Relaxed surfaces of Zr2AgH3 (P-3m1)

Miller indices refer to the conventional cell with roughly a = 3.3 Å, c = 15.2 Å. A slab's termination, or an adsorbate's site, needn't be the most stable one. Unless it was free, the lattice is the bulk crystal's, which may come from another functional.

A (0001) slab (2 Ag, 6 H and 4 Zr atoms), relaxed in r2SCAN:
12
Lattice="3.2911 0 0 -1.6456 2.8502 0 0 0 28.2913" pbc="T T F"
Ag 0 1.9 7.523
Zr 0 0 9.762
H 1.646 0.95 10.599
H 0 0 11.878
Zr 1.646 0.95 12.691
H 0 1.9 13.475
H 1.646 0.95 14.816
Zr 0 1.9 15.601
H 0 0 16.413
H 0 1.9 17.692
Zr 0 0 18.529
Ag 1.646 0.95 20.768

A (0001) slab (2 Ag, 6 H and 4 Zr atoms), relaxed in RPBE:
12
Lattice="3.313 0 0 -1.6565 2.8691 0 0 0 28.4805" pbc="T T F"
Ag 0 1.913 7.517
Zr 0 0 9.815
H 1.656 0.956 10.66
H 0 0 11.949
Zr 1.656 0.956 12.771
H 0 1.913 13.566
H 1.656 0.956 14.915
Zr 0 1.913 15.709
H 0 0 16.531
H 0 1.913 17.821
Zr 0 0 18.666
Ag 1.656 0.956 20.963

A (0001) slab with H added as an adsorbate (6 Ag, 19 H and 12 Zr atoms), relaxed in RPBE with the first 27 atoms held:
37
Lattice="0 5.7382 0 -4.9695 2.8691 0 0 0 28.4805" pbc="T T F"
Ag -3.313 1.913 6.267
Ag 0 1.913 6.267
Ag -1.656 4.782 6.267
Zr 0 0 8.565
Zr -1.656 2.869 8.565
Zr -3.313 5.738 8.565
H -1.656 0.956 9.41
H -3.313 3.825 9.41
H 0 3.825 9.41
H 0 0 10.699
H -1.656 2.869 10.699
H -3.313 5.738 10.699
Zr -1.656 0.956 11.521
Zr -3.313 3.825 11.521
Zr 0 3.825 11.521
H -3.313 1.913 12.316
H 0 1.913 12.316
H -1.656 4.782 12.316
H -1.656 0.956 13.665
H -3.313 3.825 13.665
H 0 3.825 13.665
Zr -3.313 1.913 14.459
Zr 0 1.913 14.459
Zr -1.656 4.782 14.459
H 0 0 15.281
H -1.656 2.869 15.281
H -3.313 5.738 15.281
H -3.307 1.909 16.584
H -0.004 1.928 16.586
H -1.672 4.777 16.586
Zr -0.004 0.002 17.385
Zr -1.661 2.87 17.423
Zr -3.316 5.742 17.423
Ag -1.501 0.867 19.734
Ag -3.463 3.738 19.732
Ag -4.968 6.869 19.732
H -0.019 0.011 20.751

A (0001) slab with N added as an adsorbate (6 Ag, 18 H, 1 N and 12 Zr atoms), relaxed in RPBE with the first 27 atoms held:
37
Lattice="0 5.7382 0 -4.9695 2.8691 0 0 0 28.4805" pbc="T T F"
Ag -3.313 1.913 6.267
Ag 0 1.913 6.267
Ag -1.656 4.782 6.267
Zr 0 0 8.565
Zr -1.656 2.869 8.565
Zr -3.313 5.738 8.565
H -1.656 0.956 9.41
H -3.313 3.825 9.41
H 0 3.825 9.41
H 0 0 10.699
H -1.656 2.869 10.699
H -3.313 5.738 10.699
Zr -1.656 0.956 11.521
Zr -3.313 3.825 11.521
Zr 0 3.825 11.521
H -3.313 1.913 12.316
H 0 1.913 12.316
H -1.656 4.782 12.316
H -1.656 0.956 13.665
H -3.313 3.825 13.665
H 0 3.825 13.665
Zr -3.313 1.913 14.459
Zr 0 1.913 14.459
Zr -1.656 4.782 14.459
H 0 0 15.281
H -1.656 2.869 15.281
H -3.313 5.738 15.281
H -3.334 1.926 16.581
H -4.968 4.757 16.581
H -1.629 4.798 16.579
Zr -1.655 2.874 17.356
Zr -3.308 5.737 17.356
Zr 0 0 17.662
N -0.027 5.722 19.716
Ag -1.919 1.111 19.78
Ag -3.076 3.962 19.781
Ag -4.967 6.39 19.78

A (0001) slab with N added as an adsorbate (6 Ag, 18 H, 1 N and 12 Zr atoms), relaxed in RPBE with the first 27 atoms held:
37
Lattice="0 5.7382 0 -4.9695 2.8691 0 0 0 28.4805" pbc="T T F"
Ag -3.313 1.913 6.267
Ag 0 1.913 6.267
Ag -1.656 4.782 6.267
Zr 0 0 8.565
Zr -1.656 2.869 8.565
Zr -3.313 5.738 8.565
H -1.656 0.956 9.41
H -3.313 3.825 9.41
H 0 3.825 9.41
H 0 0 10.699
H -1.656 2.869 10.699
H -3.313 5.738 10.699
Zr -1.656 0.956 11.521
Zr -3.313 3.825 11.521
Zr 0 3.825 11.521
H -3.313 1.913 12.316
H 0 1.913 12.316
H -1.656 4.782 12.316
H -1.656 0.956 13.665
H -3.313 3.825 13.665
H 0 3.825 13.665
Zr -3.313 1.913 14.459
Zr 0 1.913 14.459
Zr -1.656 4.782 14.459
H 0 0 15.281
H -1.656 2.869 15.281
H -3.313 5.738 15.281
H -3.313 1.913 16.377
H 0 1.913 16.597
H -1.656 4.782 16.597
Zr -4.884 2.82 17.454
Zr -1.742 2.82 17.454
Zr -3.313 5.837 17.454
N -3.313 1.913 18.564
Ag -1.305 0.754 19.906
Ag -0.351 3.623 19.906
Ag -3.313 4.231 19.906
